Relaxed structures from a DFT study of AlCl3 adsorbed on Al-terminated RuAl(100) precovered with 3.1 (Cp) per nm²

They can include metastable forms and reference structures, such as a clean host or a free molecule. Learned potentials proposed many of the starting structures, and made any amorphous part.

A slab (Al73C25Cl3H25Ru54), relaxed in rev-vdW-DF2 with the first 72 atoms held:
180
Lattice="12.6974 0 0 0 12.6974 0 0 0 30" pbc="T T F"
Al 0 0 6
Al 4.233 0 6
Al 8.465 0 6
Al 2.116 2.116 6
Al 6.349 2.116 6
Al 10.581 2.116 6
Al 0 4.233 6
Al 4.233 4.233 6
Al 8.465 4.233 6
Al 2.116 6.349 6
Al 6.349 6.349 6
Al 10.581 6.349 6
Al 0 8.465 6
Al 4.233 8.465 6
Al 8.465 8.465 6
Al 2.116 10.581 6
Al 6.349 10.581 6
Al 10.581 10.581 6
Ru 2.116 0 7.496
Ru 6.349 0 7.496
Ru 10.581 0 7.496
Ru 0 2.116 7.496
Ru 4.233 2.116 7.496
Ru 8.465 2.116 7.496
Ru 2.116 4.233 7.496
Ru 6.349 4.233 7.496
Ru 10.581 4.233 7.496
Ru 0 6.349 7.496
Ru 4.233 6.349 7.496
Ru 8.465 6.349 7.496
Ru 2.116 8.465 7.496
Ru 6.349 8.465 7.496
Ru 10.581 8.465 7.496
Ru 0 10.581 7.496
Ru 4.233 10.581 7.496
Ru 8.465 10.581 7.496
Al 0 0 8.993
Al 4.233 0 8.993
Al 8.465 0 8.993
Al 2.116 2.116 8.993
Al 6.349 2.116 8.993
Al 10.581 2.116 8.993
Al 0 4.233 8.993
Al 4.233 4.233 8.993
Al 8.465 4.233 8.993
Al 2.116 6.349 8.993
Al 6.349 6.349 8.993
Al 10.581 6.349 8.993
Al 0 8.465 8.993
Al 4.233 8.465 8.993
Al 8.465 8.465 8.993
Al 2.116 10.581 8.993
Al 6.349 10.581 8.993
Al 10.581 10.581 8.993
Ru 2.116 0 10.489
Ru 6.349 0 10.489
Ru 10.581 0 10.489
Ru 0 2.116 10.489
Ru 4.233 2.116 10.489
Ru 8.465 2.116 10.489
Ru 2.116 4.233 10.489
Ru 6.349 4.233 10.489
Ru 10.581 4.233 10.489
Ru 0 6.349 10.489
Ru 4.233 6.349 10.489
Ru 8.465 6.349 10.489
Ru 2.116 8.465 10.489
Ru 6.349 8.465 10.489
Ru 10.581 8.465 10.489
Ru 0 10.581 10.489
Ru 4.233 10.581 10.489
Ru 8.465 10.581 10.489
Al 4.241 0.013 11.977
Al 12.685 0.01 11.968
Al 2.124 2.126 11.977
Al 6.321 2.114 11.967
Al 10.595 2.109 11.964
Al 0.008 4.231 11.979
Al 4.223 4.206 11.972
Al 8.473 4.253 11.962
Al 6.369 6.349 11.966
Al 10.574 6.344 11.964
Al 2.105 6.35 11.964
Al 0.01 8.46 11.962
Al 4.234 8.477 11.962
Al 8.451 8.46 11.972
Al 2.111 10.567 11.963
Al 6.353 10.578 11.969
Al 10.584 10.601 11.965
Al 8.465 12.676 11.968
Ru 8.443 2.103 13.434
Ru 4.252 6.342 13.441
Ru 6.322 0.011 13.525
Ru 6.348 4.227 13.505
Ru 10.602 4.238 13.534
Ru 0.006 6.33 13.544
Ru 6.378 8.445 13.539
Ru 10.56 8.493 13.46
Ru 4.214 10.578 13.514
Ru 8.486 10.589 13.536
Ru 12.696 10.582 13.527
Ru 2.133 12.681 13.469
Ru 4.265 2.121 13.604
Ru 12.685 2.143 13.561
Ru 2.111 4.228 13.557
Ru 8.434 6.352 13.572
Ru 2.113 8.488 13.564
Ru 10.576 12.672 13.568
Al 10.567 6.401 14.748
Al 6.347 10.577 14.729
Al 0.037 0.01 14.772
Al 8.437 0.049 14.845
Al 2.125 2.08 14.782
Al 10.514 2.108 14.772
Al 8.468 4.187 14.767
Al 4.246 4.291 14.845
Al 2.166 6.358 14.774
Al 4.254 8.414 14.778
Al 12.651 8.454 14.768
Al 6.412 2.122 14.93
Al 6.296 6.326 14.927
Al 8.512 8.472 14.922
Al 10.601 10.54 14.916
Al 2.101 10.624 14.893
Al 4.187 12.687 14.93
Al 0.031 4.252 14.993
H 11.281 4.501 16.79
C 6.859 1.923 17.138
C 5.915 6.245 17.139
C 7.529 0.641 17.213
C 12.29 4.382 17.205
C 5.066 5.079 17.23
C 9.276 9.93 17.245
H 3.943 10.224 17.209
H 8.546 10.733 17.239
C 3.315 11.112 17.22
C 3.791 12.465 17.18
H 5.421 4.055 17.309
C 8.968 8.541 17.251
C 10.682 10.087 17.288
H 7.021 12.377 17.28
C 2.643 0.603 17.428
C 8.902 0.864 17.391
H 12.405 2.156 17.422
C 7.882 2.911 17.37
C 3.745 5.501 17.414
H 6.971 6.228 17.428
C 5.055 7.378 17.369
C 10.21 7.84 17.448
C 1.916 11.13 17.358
H 4.812 0.044 17.454
H 5.821 2.046 17.462
C 9.117 2.273 17.469
H 7.708 3.975 17.54
H 2.879 4.856 17.541
C 3.737 6.926 17.5
H 7.983 8.141 17.497
H 5.404 8.402 17.505
C 11.243 8.772 17.456
H 1.285 10.258 17.536
H 11.204 11.022 17.502
C 1.509 12.499 17.509
H 9.663 0.108 17.569
H 2.676 1.686 17.559
H 10.306 6.769 17.642
H 12.298 8.564 17.643
H 10.058 2.759 17.715
H 2.862 7.545 17.699
H 0.498 0.133 17.753
C 0.012 3.142 17.763
H 0.03 6.494 17.861
C 0.208 5.43 17.993
C 0.87 3.415 18.858
C 0.986 4.857 18.97
H 1.552 2.699 19.325
H 1.575 5.371 19.727
Cl 11.466 0.943 19.947
Cl 10.319 4.345 20.029
Al 11.966 3.011 20.314
Cl 0.324 3.293 22.131

A slab (Al73C25Cl3H25Ru54), relaxed in rev-vdW-DF2 with the first 72 atoms held:
180
Lattice="12.6974 0 0 0 12.6974 0 0 0 30" pbc="T T F"
Al 0 0 6
Al 4.233 0 6
Al 8.465 0 6
Al 2.116 2.116 6
Al 6.349 2.116 6
Al 10.581 2.116 6
Al 0 4.233 6
Al 4.233 4.233 6
Al 8.465 4.233 6
Al 2.116 6.349 6
Al 6.349 6.349 6
Al 10.581 6.349 6
Al 0 8.465 6
Al 4.233 8.465 6
Al 8.465 8.465 6
Al 2.116 10.581 6
Al 6.349 10.581 6
Al 10.581 10.581 6
Ru 2.116 0 7.496
Ru 6.349 0 7.496
Ru 10.581 0 7.496
Ru 0 2.116 7.496
Ru 4.233 2.116 7.496
Ru 8.465 2.116 7.496
Ru 2.116 4.233 7.496
Ru 6.349 4.233 7.496
Ru 10.581 4.233 7.496
Ru 0 6.349 7.496
Ru 4.233 6.349 7.496
Ru 8.465 6.349 7.496
Ru 2.116 8.465 7.496
Ru 6.349 8.465 7.496
Ru 10.581 8.465 7.496
Ru 0 10.581 7.496
Ru 4.233 10.581 7.496
Ru 8.465 10.581 7.496
Al 0 0 8.993
Al 4.233 0 8.993
Al 8.465 0 8.993
Al 2.116 2.116 8.993
Al 6.349 2.116 8.993
Al 10.581 2.116 8.993
Al 0 4.233 8.993
Al 4.233 4.233 8.993
Al 8.465 4.233 8.993
Al 2.116 6.349 8.993
Al 6.349 6.349 8.993
Al 10.581 6.349 8.993
Al 0 8.465 8.993
Al 4.233 8.465 8.993
Al 8.465 8.465 8.993
Al 2.116 10.581 8.993
Al 6.349 10.581 8.993
Al 10.581 10.581 8.993
Ru 2.116 0 10.489
Ru 6.349 0 10.489
Ru 10.581 0 10.489
Ru 0 2.116 10.489
Ru 4.233 2.116 10.489
Ru 8.465 2.116 10.489
Ru 2.116 4.233 10.489
Ru 6.349 4.233 10.489
Ru 10.581 4.233 10.489
Ru 0 6.349 10.489
Ru 4.233 6.349 10.489
Ru 8.465 6.349 10.489
Ru 2.116 8.465 10.489
Ru 6.349 8.465 10.489
Ru 10.581 8.465 10.489
Ru 0 10.581 10.489
Ru 4.233 10.581 10.489
Ru 8.465 10.581 10.489
Al 10.589 2.104 11.93
Al 8.452 4.251 11.946
Al 4.215 8.448 11.942
Al 4.224 0.033 11.965
Al 2.135 2.115 11.971
Al 6.316 2.116 11.965
Al 0.011 4.242 11.951
Al 4.245 4.219 11.978
Al 6.353 6.341 11.955
Al 2.108 6.358 11.964
Al 10.592 6.389 12.002
Al 8.502 8.466 12
Al 12.661 8.488 12.026
Al 10.577 10.539 12.027
Al 2.081 10.579 11.97
Al 6.374 10.59 11.952
Al 0.01 12.677 11.978
Al 8.471 12.672 11.957
Ru 8.442 2.12 13.417
Ru 4.245 10.585 13.411
Ru 2.106 0.012 13.53
Ru 6.345 0.003 13.497
Ru 10.607 0.007 13.504
Ru 12.692 2.09 13.496
Ru 6.333 4.214 13.516
Ru 10.577 4.206 13.465
Ru 2.157 4.253 13.486
Ru 8.491 6.317 13.525
Ru 0.018 6.372 13.533
Ru 4.213 6.359 13.512
Ru 2.117 8.444 13.542
Ru 6.318 8.481 13.474
Ru 8.433 10.592 13.549
Ru 4.263 2.114 13.605
Ru 12.683 10.608 13.592
Ru 10.572 8.438 13.965
Al 10.527 2.114 14.737
Al 0.033 4.217 14.701
Al 6.352 6.342 14.701
Al 8.466 0.062 14.778
Al 2.113 2.146 14.783
Al 8.446 4.164 14.816
Al 4.228 8.536 14.801
Al 8.312 8.451 14.804
Al 2.167 10.589 14.766
Al 4.232 12.634 14.817
Al 6.413 2.099 14.923
Al 4.237 4.248 14.935
Al 10.627 6.158 14.899
Al 2.116 6.312 14.928
Al 6.284 10.607 14.898
Al 10.541 10.709 14.922
Al 0.115 8.503 14.966
Al 0.052 0.034 15.052
Al 10.381 8.331 16.69
H 11.405 0.131 16.925
C 12.466 0.346 17.116
C 6.838 2.175 17.107
C 5.787 10.656 17.122
H 12.335 2.609 17.169
C 7.665 3.356 17.244
C 4.08 4.522 17.19
C 3.685 5.891 17.189
Cl 10.812 5.986 17.176
H 4.362 6.739 17.155
Cl 10.171 10.766 17.196
C 4.773 11.681 17.224
C 7.716 1.054 17.343
H 7.301 4.381 17.308
C 2.277 5.958 17.283
H 7.081 6.643 17.27
C 5.104 9.401 17.282
H 4.97 0.047 17.371
H 5.782 2.159 17.394
C 2.887 3.75 17.438
H 5.093 4.193 17.421
H 5.611 8.448 17.43
Cl 12.638 8.615 17.35
C 3.726 9.648 17.391
H 6.824 10.799 17.437
C 3.523 11.059 17.357
H 7.397 0.023 17.473
C 9.015 1.529 17.538
C 8.986 2.952 17.48
C 1.803 4.614 17.482
H 1.694 6.854 17.498
H 8.039 9.167 17.477
H 2.575 11.575 17.51
C 0.043 1.698 17.61
H 2.851 2.67 17.578
H 2.95 8.905 17.573
H 9.827 3.618 17.662
H 0.763 4.349 17.66
H 9.883 0.926 17.792
C 8.553 8.266 17.831
C 7.822 7.019 17.979
H 0.323 11.075 18.082
C 0.392 12.16 18.1
C 0.813 1.613 18.749
C 1.04 0.224 19.044
C 9.386 8.36 19.049
C 8.238 6.382 19.127
H 1.18 2.449 19.343
H 9.978 9.223 19.345
H 7.908 5.404 19.477
C 9.21 7.204 19.78
H 1.626 12.545 19.882
H 9.724 6.958 20.708

A slab (Al73C25Cl3H25Ru54), relaxed in rev-vdW-DF2 with the first 72 atoms held:
180
Lattice="12.6974 0 0 0 12.6974 0 0 0 30" pbc="T T F"
Al 0 0 6
Al 4.233 0 6
Al 8.465 0 6
Al 2.116 2.116 6
Al 6.349 2.116 6
Al 10.581 2.116 6
Al 0 4.233 6
Al 4.233 4.233 6
Al 8.465 4.233 6
Al 2.116 6.349 6
Al 6.349 6.349 6
Al 10.581 6.349 6
Al 0 8.465 6
Al 4.233 8.465 6
Al 8.465 8.465 6
Al 2.116 10.581 6
Al 6.349 10.581 6
Al 10.581 10.581 6
Ru 2.116 0 7.496
Ru 6.349 0 7.496
Ru 10.581 0 7.496
Ru 0 2.116 7.496
Ru 4.233 2.116 7.496
Ru 8.465 2.116 7.496
Ru 2.116 4.233 7.496
Ru 6.349 4.233 7.496
Ru 10.581 4.233 7.496
Ru 0 6.349 7.496
Ru 4.233 6.349 7.496
Ru 8.465 6.349 7.496
Ru 2.116 8.465 7.496
Ru 6.349 8.465 7.496
Ru 10.581 8.465 7.496
Ru 0 10.581 7.496
Ru 4.233 10.581 7.496
Ru 8.465 10.581 7.496
Al 0 0 8.993
Al 4.233 0 8.993
Al 8.465 0 8.993
Al 2.116 2.116 8.993
Al 6.349 2.116 8.993
Al 10.581 2.116 8.993
Al 0 4.233 8.993
Al 4.233 4.233 8.993
Al 8.465 4.233 8.993
Al 2.116 6.349 8.993
Al 6.349 6.349 8.993
Al 10.581 6.349 8.993
Al 0 8.465 8.993
Al 4.233 8.465 8.993
Al 8.465 8.465 8.993
Al 2.116 10.581 8.993
Al 6.349 10.581 8.993
Al 10.581 10.581 8.993
Ru 2.116 0 10.489
Ru 6.349 0 10.489
Ru 10.581 0 10.489
Ru 0 2.116 10.489
Ru 4.233 2.116 10.489
Ru 8.465 2.116 10.489
Ru 2.116 4.233 10.489
Ru 6.349 4.233 10.489
Ru 10.581 4.233 10.489
Ru 0 6.349 10.489
Ru 4.233 6.349 10.489
Ru 8.465 6.349 10.489
Ru 2.116 8.465 10.489
Ru 6.349 8.465 10.489
Ru 10.581 8.465 10.489
Ru 0 10.581 10.489
Ru 4.233 10.581 10.489
Ru 8.465 10.581 10.489
Al 4.231 0.012 11.961
Al 12.686 0.006 11.969
Al 2.125 2.121 11.979
Al 6.326 2.113 11.965
Al 10.599 2.11 11.959
Al 0.006 4.234 11.981
Al 4.226 4.204 11.964
Al 8.475 4.259 11.964
Al 10.574 6.342 11.969
Al 2.097 6.353 11.961
Al 6.372 6.355 11.968
Al 0.006 8.459 11.963
Al 4.238 8.474 11.954
Al 8.446 8.467 11.982
Al 2.111 10.58 11.969
Al 6.357 10.57 11.979
Al 10.575 10.597 11.972
Al 8.469 12.671 11.967
Ru 8.458 2.114 13.425
Ru 4.24 6.328 13.418
Ru 12.685 2.146 13.543
Ru 2.112 4.24 13.54
Ru 6.348 4.228 13.505
Ru 10.607 4.24 13.531
Ru 2.106 8.485 13.547
Ru 10.555 8.485 13.454
Ru 0.002 10.581 13.541
Ru 4.226 10.566 13.507
Ru 2.107 12.688 13.512
Ru 6.355 12.692 13.507
Ru 4.268 2.149 13.591
Ru 0.014 6.323 13.554
Ru 8.43 6.349 13.58
Ru 6.379 8.457 13.562
Ru 8.456 10.592 13.58
Ru 10.567 12.668 13.553
Al 4.236 0 14.727
Al 4.248 8.405 14.741
Al 12.695 0.017 14.778
Al 2.122 2.113 14.785
Al 10.527 2.107 14.764
Al 8.473 4.187 14.779
Al 2.182 6.364 14.805
Al 10.573 6.395 14.762
Al 12.648 8.447 14.767
Al 6.312 10.578 14.85
Al 8.445 0.068 14.866
Al 6.434 2.113 14.904
Al 4.241 4.296 14.88
Al 6.264 6.33 14.903
Al 8.511 8.464 14.944
Al 10.588 10.528 14.893
Al 2.131 10.608 14.913
Al 0.05 4.243 15.04
H 11.327 4.143 16.823
H 4.187 12.388 16.97
C 6.987 1.884 17.105
C 12.392 4.154 17.112
C 4.835 4.832 17.15
H 3.173 9.733 17.084
C 7.868 0.731 17.15
C 5.605 6.059 17.163
C 8.96 8.505 17.221
C 2.665 10.693 17.196
H 5.242 3.832 17.287
C 3.475 5.168 17.298
C 9.38 9.872 17.261
C 10.783 9.916 17.321
H 8.719 10.73 17.294
H 7.502 12.41 17.277
C 9.166 1.186 17.449
H 5.934 1.805 17.393
H 0.045 1.935 17.419
C 7.802 3.018 17.424
H 2.653 4.461 17.389
C 3.372 6.583 17.403
C 4.673 7.119 17.364
C 10.148 7.711 17.393
C 11.25 8.563 17.434
H 6.659 6.118 17.455
H 10.169 6.63 17.544
H 4.949 8.156 17.547
H 7.952 8.181 17.489
H 11.374 10.816 17.488
C 3.347 11.955 17.548
H 10.044 0.556 17.596
C 9.129 2.597 17.593
H 7.44 4.031 17.594
H 2.458 7.136 17.621
H 12.283 8.255 17.602
Cl 6.119 10.38 17.58
C 1.37 10.795 17.724
C 0.203 2.952 17.776
H 12.528 6.299 17.823
H 0.678 9.964 17.814
H 9.968 3.224 17.885
C 0.082 5.256 17.991
C 2.331 0.127 18.076
C 1.147 12.108 18.208
H 2.487 1.174 18.331
H 0.227 12.474 18.664
C 0.887 3.329 18.913
Al 4.645 11.314 19.02
C 0.803 4.759 19.05
H 1.404 2.67 19.61
H 1.265 5.342 19.846
Cl 5.542 0.291 19.959
Cl 3.888 9.783 20.265

A slab (Al73C25Cl3H25Ru54), relaxed in rev-vdW-DF2 with the first 72 atoms held:
180
Lattice="12.6974 0 0 0 12.6974 0 0 0 30" pbc="T T F"
Al 0 0 6
Al 4.233 0 6
Al 8.465 0 6
Al 2.116 2.116 6
Al 6.349 2.116 6
Al 10.581 2.116 6
Al 0 4.233 6
Al 4.233 4.233 6
Al 8.465 4.233 6
Al 2.116 6.349 6
Al 6.349 6.349 6
Al 10.581 6.349 6
Al 0 8.465 6
Al 4.233 8.465 6
Al 8.465 8.465 6
Al 2.116 10.581 6
Al 6.349 10.581 6
Al 10.581 10.581 6
Ru 2.116 0 7.496
Ru 6.349 0 7.496
Ru 10.581 0 7.496
Ru 0 2.116 7.496
Ru 4.233 2.116 7.496
Ru 8.465 2.116 7.496
Ru 2.116 4.233 7.496
Ru 6.349 4.233 7.496
Ru 10.581 4.233 7.496
Ru 0 6.349 7.496
Ru 4.233 6.349 7.496
Ru 8.465 6.349 7.496
Ru 2.116 8.465 7.496
Ru 6.349 8.465 7.496
Ru 10.581 8.465 7.496
Ru 0 10.581 7.496
Ru 4.233 10.581 7.496
Ru 8.465 10.581 7.496
Al 0 0 8.993
Al 4.233 0 8.993
Al 8.465 0 8.993
Al 2.116 2.116 8.993
Al 6.349 2.116 8.993
Al 10.581 2.116 8.993
Al 0 4.233 8.993
Al 4.233 4.233 8.993
Al 8.465 4.233 8.993
Al 2.116 6.349 8.993
Al 6.349 6.349 8.993
Al 10.581 6.349 8.993
Al 0 8.465 8.993
Al 4.233 8.465 8.993
Al 8.465 8.465 8.993
Al 2.116 10.581 8.993
Al 6.349 10.581 8.993
Al 10.581 10.581 8.993
Ru 2.116 0 10.489
Ru 6.349 0 10.489
Ru 10.581 0 10.489
Ru 0 2.116 10.489
Ru 4.233 2.116 10.489
Ru 8.465 2.116 10.489
Ru 2.116 4.233 10.489
Ru 6.349 4.233 10.489
Ru 10.581 4.233 10.489
Ru 0 6.349 10.489
Ru 4.233 6.349 10.489
Ru 8.465 6.349 10.489
Ru 2.116 8.465 10.489
Ru 6.349 8.465 10.489
Ru 10.581 8.465 10.489
Ru 0 10.581 10.489
Ru 4.233 10.581 10.489
Ru 8.465 10.581 10.489
Al 4.241 0.012 11.977
Al 12.685 0.01 11.968
Al 2.124 2.126 11.976
Al 6.321 2.114 11.967
Al 10.594 2.109 11.964
Al 0.007 4.232 11.979
Al 4.223 4.206 11.971
Al 8.473 4.253 11.962
Al 6.37 6.349 11.966
Al 10.575 6.344 11.964
Al 2.105 6.35 11.965
Al 0.011 8.459 11.962
Al 4.234 8.478 11.963
Al 8.451 8.461 11.972
Al 2.111 10.567 11.964
Al 6.352 10.579 11.969
Al 10.584 10.601 11.964
Al 8.465 12.677 11.968
Ru 8.442 2.104 13.435
Ru 4.253 6.345 13.441
Ru 6.322 0.012 13.525
Ru 6.348 4.227 13.506
Ru 10.601 4.238 13.535
Ru 0.006 6.329 13.545
Ru 6.378 8.445 13.537
Ru 10.561 8.493 13.459
Ru 4.214 10.576 13.517
Ru 8.486 10.59 13.535
Ru 12.696 10.582 13.527
Ru 2.133 12.68 13.469
Ru 4.263 2.119 13.601
Ru 12.685 2.143 13.56
Ru 2.109 4.227 13.558
Ru 8.435 6.352 13.572
Ru 2.114 8.488 13.565
Ru 10.576 12.671 13.568
Al 10.566 6.402 14.748
Al 6.347 10.577 14.728
Al 0.037 0.009 14.771
Al 8.437 0.051 14.844
Al 2.124 2.079 14.782
Al 10.514 2.108 14.769
Al 8.468 4.186 14.77
Al 4.245 4.29 14.834
Al 2.166 6.357 14.773
Al 4.256 8.411 14.788
Al 12.652 8.454 14.768
Al 6.408 2.125 14.931
Al 6.299 6.326 14.927
Al 8.513 8.472 14.92
Al 10.601 10.539 14.916
Al 2.101 10.623 14.893
Al 4.186 12.685 14.93
Al 0.029 4.25 14.995
H 11.273 4.5 16.791
C 6.837 1.939 17.135
C 5.935 6.282 17.138
C 7.505 0.658 17.218
C 12.278 4.368 17.21
C 8.974 8.542 17.25
C 9.286 9.93 17.245
H 3.943 10.222 17.213
H 8.557 10.736 17.241
C 3.316 11.11 17.221
C 3.793 12.464 17.177
H 5.36 4.114 17.34
C 5.043 5.151 17.251
C 10.691 10.084 17.288
H 6.998 12.393 17.282
C 2.645 0.602 17.425
C 8.878 0.879 17.397
H 12.374 2.139 17.402
C 7.86 2.928 17.367
C 3.74 5.625 17.43
H 6.99 6.234 17.424
C 5.118 7.451 17.352
C 10.215 7.837 17.445
C 1.917 11.129 17.361
H 4.812 0.043 17.453
H 5.798 2.067 17.456
C 9.094 2.288 17.473
H 7.685 3.992 17.534
C 3.784 7.05 17.494
H 7.989 8.144 17.497
H 5.504 8.464 17.473
C 11.251 8.767 17.453
H 1.283 10.26 17.539
H 11.215 11.018 17.502
C 1.51 12.499 17.509
H 9.638 0.123 17.58
H 2.679 1.686 17.553
H 2.852 5.014 17.566
H 10.308 6.766 17.637
H 12.305 8.555 17.64
H 10.035 2.774 17.719
H 2.933 7.702 17.689
H 0.5 0.134 17.754
C 12.689 3.119 17.753
H 0.035 6.469 17.892
C 0.205 5.402 18.01
C 0.853 3.371 18.849
C 0.981 4.811 18.978
H 1.532 2.645 19.305
H 1.573 5.312 19.741
Cl 11.45 0.906 19.935
Cl 10.32 4.313 20.053
Al 11.962 2.969 20.315
Cl 0.335 3.235 22.126

A slab (Al73C25Cl3H25Ru54), relaxed in rev-vdW-DF2 with the first 72 atoms held:
180
Lattice="12.6974 0 0 0 12.6974 0 0 0 32.5" pbc="T T F"
Al 0 0 6
Al 4.233 0 6
Al 8.465 0 6
Al 2.116 2.116 6
Al 6.349 2.116 6
Al 10.581 2.116 6
Al 0 4.233 6
Al 4.233 4.233 6
Al 8.465 4.233 6
Al 2.116 6.349 6
Al 6.349 6.349 6
Al 10.581 6.349 6
Al 0 8.465 6
Al 4.233 8.465 6
Al 8.465 8.465 6
Al 2.116 10.581 6
Al 6.349 10.581 6
Al 10.581 10.581 6
Ru 2.116 0 7.496
Ru 6.349 0 7.496
Ru 10.581 0 7.496
Ru 0 2.116 7.496
Ru 4.233 2.116 7.496
Ru 8.465 2.116 7.496
Ru 2.116 4.233 7.496
Ru 6.349 4.233 7.496
Ru 10.581 4.233 7.496
Ru 0 6.349 7.496
Ru 4.233 6.349 7.496
Ru 8.465 6.349 7.496
Ru 2.116 8.465 7.496
Ru 6.349 8.465 7.496
Ru 10.581 8.465 7.496
Ru 0 10.581 7.496
Ru 4.233 10.581 7.496
Ru 8.465 10.581 7.496
Al 0 0 8.993
Al 4.233 0 8.993
Al 8.465 0 8.993
Al 2.116 2.116 8.993
Al 6.349 2.116 8.993
Al 10.581 2.116 8.993
Al 0 4.233 8.993
Al 4.233 4.233 8.993
Al 8.465 4.233 8.993
Al 2.116 6.349 8.993
Al 6.349 6.349 8.993
Al 10.581 6.349 8.993
Al 0 8.465 8.993
Al 4.233 8.465 8.993
Al 8.465 8.465 8.993
Al 2.116 10.581 8.993
Al 6.349 10.581 8.993
Al 10.581 10.581 8.993
Ru 2.116 0 10.489
Ru 6.349 0 10.489
Ru 10.581 0 10.489
Ru 0 2.116 10.489
Ru 4.233 2.116 10.489
Ru 8.465 2.116 10.489
Ru 2.116 4.233 10.489
Ru 6.349 4.233 10.489
Ru 10.581 4.233 10.489
Ru 0 6.349 10.489
Ru 4.233 6.349 10.489
Ru 8.465 6.349 10.489
Ru 2.116 8.465 10.489
Ru 6.349 8.465 10.489
Ru 10.581 8.465 10.489
Ru 0 10.581 10.489
Ru 4.233 10.581 10.489
Ru 8.465 10.581 10.489
Al 4.239 0.014 11.978
Al 12.687 0.01 11.968
Al 2.128 2.124 11.979
Al 6.323 2.114 11.97
Al 10.593 2.106 11.961
Al 0.01 4.231 11.978
Al 4.222 4.205 11.975
Al 8.47 4.252 11.961
Al 2.109 6.349 11.964
Al 6.368 6.348 11.967
Al 10.574 6.344 11.96
Al 0.012 8.46 11.96
Al 4.235 8.477 11.963
Al 8.451 8.462 11.969
Al 2.111 10.568 11.964
Al 6.35 10.578 11.969
Al 10.584 10.6 11.963
Al 8.463 12.681 11.967
Ru 8.448 2.107 13.443
Ru 4.252 6.344 13.446
Ru 6.32 0.011 13.527
Ru 6.346 4.226 13.511
Ru 10.606 4.234 13.52
Ru 0.006 6.325 13.533
Ru 6.381 8.445 13.544
Ru 10.562 8.49 13.459
Ru 0 10.581 13.525
Ru 4.213 10.578 13.516
Ru 8.482 10.59 13.527
Ru 2.135 12.681 13.479
Ru 4.265 2.119 13.614
Ru 12.687 2.148 13.551
Ru 2.103 4.228 13.561
Ru 8.436 6.355 13.567
Ru 2.114 8.486 13.563
Ru 10.574 12.67 13.566
Al 10.573 6.389 14.74
Al 6.347 10.579 14.73
Al 0.033 0.013 14.76
Al 8.433 0.048 14.83
Al 2.118 2.087 14.789
Al 10.526 2.108 14.765
Al 8.474 4.196 14.76
Al 4.238 4.291 14.837
Al 2.159 6.355 14.775
Al 4.255 8.414 14.781
Al 12.651 8.448 14.761
Al 6.42 2.124 14.93
Al 6.3 6.325 14.926
Al 8.519 8.476 14.927
Al 10.595 10.535 14.896
Al 2.099 10.617 14.897
Al 4.191 12.682 14.935
Al 0.023 4.252 15.049
H 11.239 4.354 16.873
C 12.309 4.267 17.124
C 5.951 6.278 17.147
C 6.887 1.931 17.173
C 8.955 8.608 17.213
C 9.348 9.983 17.226
H 4.032 10.207 17.206
H 8.667 10.828 17.191
C 3.376 11.073 17.233
C 3.803 12.439 17.221
C 7.596 0.673 17.255
H 5.383 4.105 17.339
C 5.065 5.143 17.268
C 10.751 10.052 17.339
C 1.971 11.04 17.338
H 7.118 12.393 17.295
H 5.829 2.024 17.438
H 12.462 2.033 17.441
C 7.862 2.953 17.44
H 7.012 6.24 17.414
C 5.13 7.443 17.368
H 7.944 8.269 17.447
H 4.818 0.053 17.477
C 2.627 0.538 17.456
C 8.953 0.945 17.492
C 3.761 5.609 17.454
C 3.8 7.035 17.518
C 10.149 7.84 17.461
H 5.512 8.459 17.474
C 11.233 8.711 17.509
H 1.369 10.145 17.501
H 11.334 10.959 17.507
C 1.52 12.394 17.504
H 9.739 0.207 17.641
H 2.61 1.62 17.594
C 9.117 2.357 17.589
H 7.645 4.013 17.576
H 2.874 4.995 17.594
H 10.187 6.76 17.616
H 0.491 0.001 17.698
H 2.946 7.685 17.709
H 12.27 8.44 17.715
H 10.046 2.869 17.835
C 0.048 3.032 17.772
H 0.021 6.4 17.77
C 0.179 5.337 17.943
C 0.867 3.346 18.834
C 0.934 4.779 18.948
H 1.379 2.638 19.485
H 1.517 5.32 19.693
Cl 2.662 12.409 21.009
Al 2.917 12.201 23.066
Cl 4.764 11.614 23.822
Cl 1.331 12.573 24.357
